Relaxed structures: Imma MgB7(011) on P63/mmc MoSe2(0001)

2 cells of MgB7(011) on 8 of MoSe2(0001), with [100] along [1-100]; the film is strained by +0.4% and −3.7% in the plane and +0.7% along its normal. The learned potential PET-MAD placed the film on the substrate, for up to three pairs of terminations. DFT then relaxed up to 6 Å on each side of the interface, with the rest of the substrate held and the rest of the film rigid, and the same atoms of each slab alone.

The interface (168 B, 24 Mg, 32 Mo and 64 Se atoms), relaxed in r2SCAN+rVV10:
288
Lattice="0 5.733 0 -13.2399 0 0 0 0 57.6" pbc="T T F"
Se -11.58 0.955 7.282
Se -8.27 0.955 7.282
Se -4.96 0.955 7.282
Se -1.65 0.955 7.282
Se -13.235 3.822 7.282
Se -9.925 3.822 7.282
Se -6.615 3.822 7.282
Se -3.305 3.822 7.282
Mo -13.237 1.91 8.937
Mo -9.927 1.91 8.937
Mo -6.617 1.91 8.937
Mo -3.307 1.91 8.937
Mo -11.582 4.777 8.937
Mo -8.272 4.777 8.937
Mo -4.962 4.777 8.937
Mo -1.652 4.777 8.937
Se -11.582 0.954 10.586
Se -8.272 0.954 10.586
Se -4.962 0.954 10.586
Se -1.653 0.954 10.586
Se -13.237 3.821 10.586
Se -9.928 3.821 10.586
Se -6.617 3.821 10.586
Se -3.307 3.821 10.586
Se -9.93 1.911 13.871
Se -6.62 1.911 13.871
Se -3.31 1.911 13.871
Se 0 1.911 13.871
Se -11.585 4.777 13.871
Se -8.275 4.777 13.871
Se -4.965 4.777 13.871
Se -1.655 4.777 13.871
Mo -11.585 0.956 15.53
Mo -8.275 0.956 15.53
Mo -4.965 0.956 15.53
Mo -1.655 0.956 15.53
Mo -9.93 3.822 15.53
Mo -6.62 3.822 15.53
Mo -3.31 3.822 15.53
Mo 0 3.822 15.53
Se -9.93 1.911 17.189
Se -6.62 1.911 17.189
Se -3.31 1.911 17.189
Se 0 1.911 17.189
Se -11.585 4.777 17.189
Se -8.275 4.777 17.189
Se -4.965 4.777 17.189
Se -1.655 4.777 17.189
Se -11.585 0.956 20.434
Se -8.275 0.956 20.434
Se -4.965 0.956 20.434
Se -1.655 0.956 20.434
Se -9.93 3.822 20.434
Se -6.62 3.822 20.434
Se -3.31 3.822 20.434
Se 0 3.822 20.434
Mo -9.93 1.911 22.093
Mo -6.62 1.911 22.093
Mo -3.31 1.911 22.093
Mo 0 1.911 22.093
Mo -11.585 4.777 22.093
Mo -8.275 4.777 22.093
Mo -4.965 4.777 22.093
Mo -1.655 4.777 22.093
Se -11.585 0.956 23.752
Se -8.275 0.956 23.752
Se -4.965 0.956 23.752
Se -1.655 0.956 23.752
Se -9.93 3.822 23.752
Se -6.62 3.822 23.752
Se -3.31 3.822 23.752
Se 0 3.822 23.752
Se -3.23 1.88 26.945
Se -1.541 4.773 26.948
Se -13.165 1.933 26.984
Se -9.839 1.923 26.953
Se -6.531 1.895 26.967
Se -4.869 4.75 26.966
Se -11.492 4.796 26.972
Se -8.157 4.791 26.95
Mo -4.883 0.931 28.617
Mo -1.585 0.944 28.617
Mo -11.494 0.99 28.614
Mo -8.19 0.955 28.629
Mo -6.541 3.807 28.622
Mo -3.167 3.788 28.589
Mo -9.797 3.853 28.597
Mo -13.16 3.847 28.652
Se -4.836 4.721 30.23
Se -11.449 4.792 30.242
Se -13.201 1.946 30.309
Se -6.564 1.884 30.31
Se -3.201 1.912 30.276
Se -9.809 1.95 30.264
Se -1.582 4.766 30.342
Se -8.186 4.816 30.354
B -8.768 1.386 32.532
B -6.938 1.915 32.461
B -0.283 2.058 32.47
B -2.14 2.585 32.527
B -2.128 4.29 32.502
B -8.753 5.409 32.491
B -0.15 4.812 32.624
B -6.769 4.894 32.613
Mg -11.082 0.315 32.727
Mg -4.457 3.645 32.74
B -5.841 0.495 32.814
B -12.455 3.469 32.812
B -7.501 0.512 33.318
B -0.177 0.583 33.284
B -6.804 3.391 33.268
B -0.873 3.456 33.325
B -2.89 1.479 33.594
B -9.518 2.494 33.594
B -9.499 4.279 33.568
B -2.878 5.428 33.568
B -4.417 0.572 33.812
B -11.036 3.403 33.816
B -1.614 0.579 34.402
B -8.236 3.394 34.398
B -10.612 4.83 34.84
B -3.993 4.876 34.84
Mg -13.014 2.011 34.892
B -10.618 1.994 34.853
Mg -6.391 1.96 34.877
B -3.996 1.978 34.853
B -11.449 0.551 34.961
B -4.825 3.42 34.964
Mg -6.442 4.81 34.976
Mg -13.064 4.893 34.983
B -8.005 0.554 35.157
B -8.891 1.986 35.235
B -2.272 1.986 35.239
B -1.39 3.418 35.157
B -8.88 4.838 35.208
B -2.261 4.868 35.208
B -4.69 0.553 35.646
B -11.31 3.422 35.646
B -1.873 0.555 36.244
B -8.492 3.416 36.242
B -6.243 0.558 36.537
B -3.408 1.454 36.501
B -10.026 2.516 36.497
B -12.86 3.417 36.541
B -10.022 4.328 36.489
B -3.402 5.376 36.487
B -12.085 0.555 36.602
B -5.466 3.414 36.602
B -0.518 0.55 37.32
B -7.138 3.417 37.32
B -12.684 1.982 37.448
B -6.064 4.848 37.448
Mg -8.389 0.538 37.464
B -6.076 1.992 37.453
Mg -1.769 3.405 37.464
B -12.696 4.859 37.453
B -10.925 1.459 37.604
B -4.304 2.511 37.611
B -4.305 4.325 37.604
B -10.924 5.378 37.611
B -0.377 1.467 38.864
B -6.993 2.518 38.87
B -6.997 4.333 38.864
B -0.373 5.384 38.87
Mg -2.903 0.541 39.004
B -11.843 1.982 39.021
B -5.237 1.994 39.027
Mg -9.523 3.408 39.004
B -5.223 4.848 39.021
B -11.857 4.861 39.027
B -10.783 0.56 39.152
B -4.163 3.427 39.152
B -5.045 0.546 39.898
B -12.47 0.559 39.892
B -11.665 3.413 39.898
B -5.85 3.425 39.892
B -7.87 1.468 39.993
B -1.249 2.523 39.991
B -1.25 4.334 39.993
B -7.869 5.389 39.991
B -9.403 0.561 40.232
B -2.783 3.427 40.232
B -6.59 0.559 40.85
B -13.21 3.425 40.85
B -8.997 1.982 41.249
B -2.391 1.997 41.239
B -2.377 4.848 41.249
B -9.011 4.864 41.239
B -3.271 0.555 41.301
B -9.891 3.422 41.301
Mg -4.826 1.99 41.449
Mg -11.446 4.857 41.449
Mg -11.452 1.989 41.453
Mg -4.832 4.856 41.453
B -13.008 0.553 41.603
B -6.388 3.419 41.603
B -7.268 1.978 41.669
B -0.663 1.992 41.662
B -0.648 4.845 41.669
B -7.283 4.859 41.662
B -9.689 0.555 42.057
B -3.069 3.421 42.057
B -6.879 0.547 42.675
B -0.259 3.413 42.675
B -8.412 1.452 42.918
B -1.791 2.507 42.914
B -1.792 4.319 42.918
B -8.411 5.373 42.914
B -11.234 0.562 43.007
B -3.814 0.551 43.015
B -10.434 3.418 43.015
B -4.614 3.429 43.007
B -5.502 0.55 43.752
B -12.121 3.417 43.752
Mg -0.133 0.538 43.896
B -11.059 1.992 43.886
B -4.427 1.982 43.88
Mg -6.753 3.405 43.896
B -11.047 4.848 43.88
B -4.439 4.859 43.886
B -2.669 1.459 44.036
B -9.288 2.511 44.043
B -9.289 4.325 44.036
B -2.668 5.378 44.043
B -5.36 1.467 45.297
B -11.977 2.518 45.302
B -11.98 4.333 45.297
B -5.357 5.384 45.302
Mg -7.887 0.541 45.436
Mg -1.267 3.408 45.436
B -10.221 1.994 45.459
B -3.587 1.982 45.453
B -10.207 4.848 45.453
B -3.601 4.861 45.459
B -2.527 0.56 45.584
B -9.147 3.427 45.584
B -4.197 0.559 46.294
B -10.817 3.426 46.294
B -9.99 0.555 46.397
B -12.888 1.456 46.397
B -6.269 2.528 46.396
B -3.37 3.422 46.397
B -6.268 4.323 46.397
B -12.889 5.395 46.396
B -1.19 0.557 46.67
B -7.81 3.424 46.67
B -11.595 0.557 47.251
B -4.975 3.424 47.251
B -8.362 0.556 47.628
B -1.742 3.422 47.628
B -7.43 1.989 47.669
B -0.81 1.991 47.672
B -7.429 4.857 47.672
B -0.81 4.856 47.669
B -4.983 0.558 47.817
B -11.603 3.424 47.817
Mg -3.292 1.95 48.033
Mg -9.912 2.033 48.032
B -5.703 2.021 48.048
Mg -9.912 4.816 48.033
B -12.322 4.888 48.048
Mg -3.292 4.899 48.032
B -12.32 1.961 48.051
B -5.7 4.827 48.051
B -1.424 0.556 48.507
B -8.044 3.423 48.507
B -11.868 0.557 49.105
B -5.248 3.424 49.105
B -0.166 1.453 49.338
B -6.787 2.525 49.337
B -6.786 4.32 49.338
B -0.167 5.392 49.337
B -8.772 0.554 49.395
B -2.152 3.42 49.395
B -2.711 0.555 49.893
B -9.331 3.421 49.893
B -10.416 0.555 50.064
B -3.796 3.421 50.064
Mg -5.33 0.567 50.153
Mg -11.95 3.434 50.153
B -9.39 1.86 50.343
B -2.776 2.115 50.342
B -2.771 4.726 50.343
B -9.396 4.981 50.342
B -7.622 1.397 50.364
B -0.997 2.583 50.361
B -1.002 4.264 50.364
B -7.617 5.449 50.361

The strained slab of Imma MgB7(011) alone (168 B and 24 Mg atoms), relaxed in r2SCAN+rVV10:
192
Lattice="0 5.733 0 -13.2399 0 0 0 0 32" pbc="T T F"
B -6.922 1.825 7.035
B -0.302 2.131 7.036
B -0.303 4.692 7.036
B -6.924 4.998 7.035
B -8.705 1.37 7.052
B -2.085 2.586 7.051
B -2.085 4.236 7.051
B -8.705 5.453 7.051
Mg -10.928 0.545 7.255
Mg -4.307 3.41 7.254
B -5.873 0.545 7.413
B -0.309 0.545 7.448
B -12.493 3.412 7.413
B -6.93 3.412 7.446
B -7.546 0.545 8.048
B -0.926 3.411 8.048
B -2.869 1.441 8.094
B -9.489 2.516 8.095
B -9.489 4.309 8.095
B -2.87 5.381 8.094
B -4.403 0.545 8.361
B -11.023 3.412 8.361
B -1.615 0.545 8.912
B -8.235 3.412 8.913
B -3.947 1.949 9.387
Mg -12.966 1.956 9.388
B -10.567 2.008 9.388
Mg -6.347 2.001 9.387
B -10.567 4.816 9.388
Mg -6.347 4.823 9.388
Mg -12.967 4.867 9.387
B -3.947 4.874 9.388
B -11.32 0.545 9.59
B -4.699 3.411 9.59
B -7.908 0.545 9.809
B -8.827 1.974 9.771
B -2.208 1.983 9.771
B -1.288 3.412 9.809
B -8.828 4.85 9.772
B -2.208 4.84 9.771
B -4.657 0.546 10.2
B -11.277 3.413 10.2
B -1.838 0.545 10.79
B -8.457 3.411 10.79
B -3.374 1.443 11.042
B -9.993 2.513 11.04
B -9.994 4.31 11.042
B -3.373 5.379 11.04
B -6.235 0.546 11.06
B -12.855 3.413 11.06
B -12.07 0.544 11.156
B -5.45 3.411 11.156
B -0.49 0.543 11.867
B -7.109 3.41 11.867
Mg -8.361 0.531 12.011
B -12.655 1.975 11.995
B -6.047 1.985 12
Mg -1.741 3.398 12.011
B -6.035 4.841 11.995
B -12.667 4.852 12
B -10.896 1.452 12.151
B -4.276 2.504 12.158
B -4.277 4.318 12.151
B -10.896 5.37 12.158
B -0.348 1.46 13.411
B -6.965 2.511 13.416
B -6.968 4.326 13.411
B -0.345 5.377 13.416
Mg -2.875 0.534 13.55
B -11.815 1.974 13.568
B -5.209 1.987 13.574
Mg -9.495 3.4 13.55
B -5.195 4.841 13.568
B -11.829 4.854 13.574
B -10.755 0.553 13.699
B -4.135 3.42 13.699
B -5.016 0.539 14.445
B -12.441 0.552 14.439
B -11.636 3.405 14.445
B -5.821 3.418 14.439
B -7.841 1.461 14.54
B -1.221 2.515 14.538
B -1.221 4.327 14.54
B -7.841 5.382 14.538
B -9.374 0.553 14.778
B -2.755 3.42 14.778
B -6.562 0.552 15.396
B -13.182 3.418 15.396
B -3.243 0.548 15.848
B -8.968 1.975 15.796
B -2.363 1.99 15.786
B -9.863 3.415 15.848
B -2.348 4.841 15.796
B -8.983 4.856 15.786
Mg -11.424 1.982 16
Mg -4.798 1.983 15.996
Mg -11.418 4.849 15.996
Mg -4.804 4.849 16
B -12.979 0.546 16.15
B -6.359 3.412 16.15
B -7.239 1.971 16.215
B -0.634 1.985 16.208
B -0.619 4.838 16.215
B -7.254 4.852 16.208
B -9.661 0.547 16.604
B -3.041 3.414 16.604
B -6.851 0.539 17.222
B -0.231 3.406 17.222
B -8.384 1.445 17.465
B -1.763 2.5 17.461
B -1.764 4.312 17.465
B -8.383 5.366 17.461
B -3.785 0.544 17.561
B -11.205 0.555 17.554
B -10.405 3.411 17.561
B -4.585 3.422 17.554
B -5.473 0.543 18.299
B -12.093 3.41 18.299
Mg -0.104 0.531 18.443
B -11.031 1.985 18.432
B -4.399 1.975 18.427
Mg -6.724 3.398 18.443
B -11.019 4.841 18.427
B -4.411 4.852 18.432
B -2.64 1.452 18.583
B -9.26 2.504 18.59
B -9.26 4.318 18.583
B -2.64 5.37 18.59
B -5.332 1.46 19.843
B -11.948 2.511 19.849
B -11.952 4.326 19.843
B -5.329 5.377 19.849
Mg -7.859 0.534 19.983
B -10.192 1.987 20.006
B -3.559 1.974 20
Mg -1.239 3.4 19.983
B -10.179 4.841 20
B -3.572 4.854 20.006
B -2.498 0.553 20.131
B -9.118 3.42 20.131
B -4.169 0.552 20.841
B -10.788 3.418 20.841
B -9.961 0.548 20.943
B -12.86 1.449 20.944
B -6.24 2.521 20.942
B -3.341 3.415 20.943
B -6.24 4.316 20.944
B -12.86 5.388 20.942
B -1.162 0.55 21.217
B -7.782 3.417 21.217
B -11.567 0.55 21.797
B -4.947 3.417 21.797
B -8.334 0.549 22.175
B -7.402 1.982 22.215
B -0.781 1.983 22.219
B -1.714 3.415 22.175
B -7.401 4.85 22.219
B -0.782 4.849 22.215
B -4.955 0.551 22.364
B -11.575 3.417 22.364
Mg -3.264 1.943 22.58
B -12.292 1.953 22.598
Mg -9.883 2.025 22.579
B -5.674 2.014 22.595
Mg -9.883 4.809 22.58
B -5.672 4.82 22.598
B -12.294 4.88 22.595
Mg -3.263 4.892 22.579
B -1.395 0.549 23.053
B -8.015 3.416 23.053
B -11.84 0.55 23.652
B -5.22 3.416 23.652
B -8.744 0.547 23.941
B -0.138 1.446 23.885
B -6.759 2.518 23.884
B -2.124 3.413 23.941
B -6.757 4.312 23.885
B -0.139 5.384 23.884
B -2.682 0.548 24.44
B -9.302 3.414 24.44
B -10.388 0.548 24.611
B -3.768 3.414 24.611
Mg -5.302 0.56 24.7
Mg -11.922 3.427 24.7
B -7.594 1.39 24.911
B -9.362 1.853 24.889
B -2.748 2.108 24.889
B -0.969 2.576 24.907
B -0.974 4.256 24.911
B -2.742 4.719 24.889
B -9.368 4.974 24.889
B -7.589 5.442 24.907
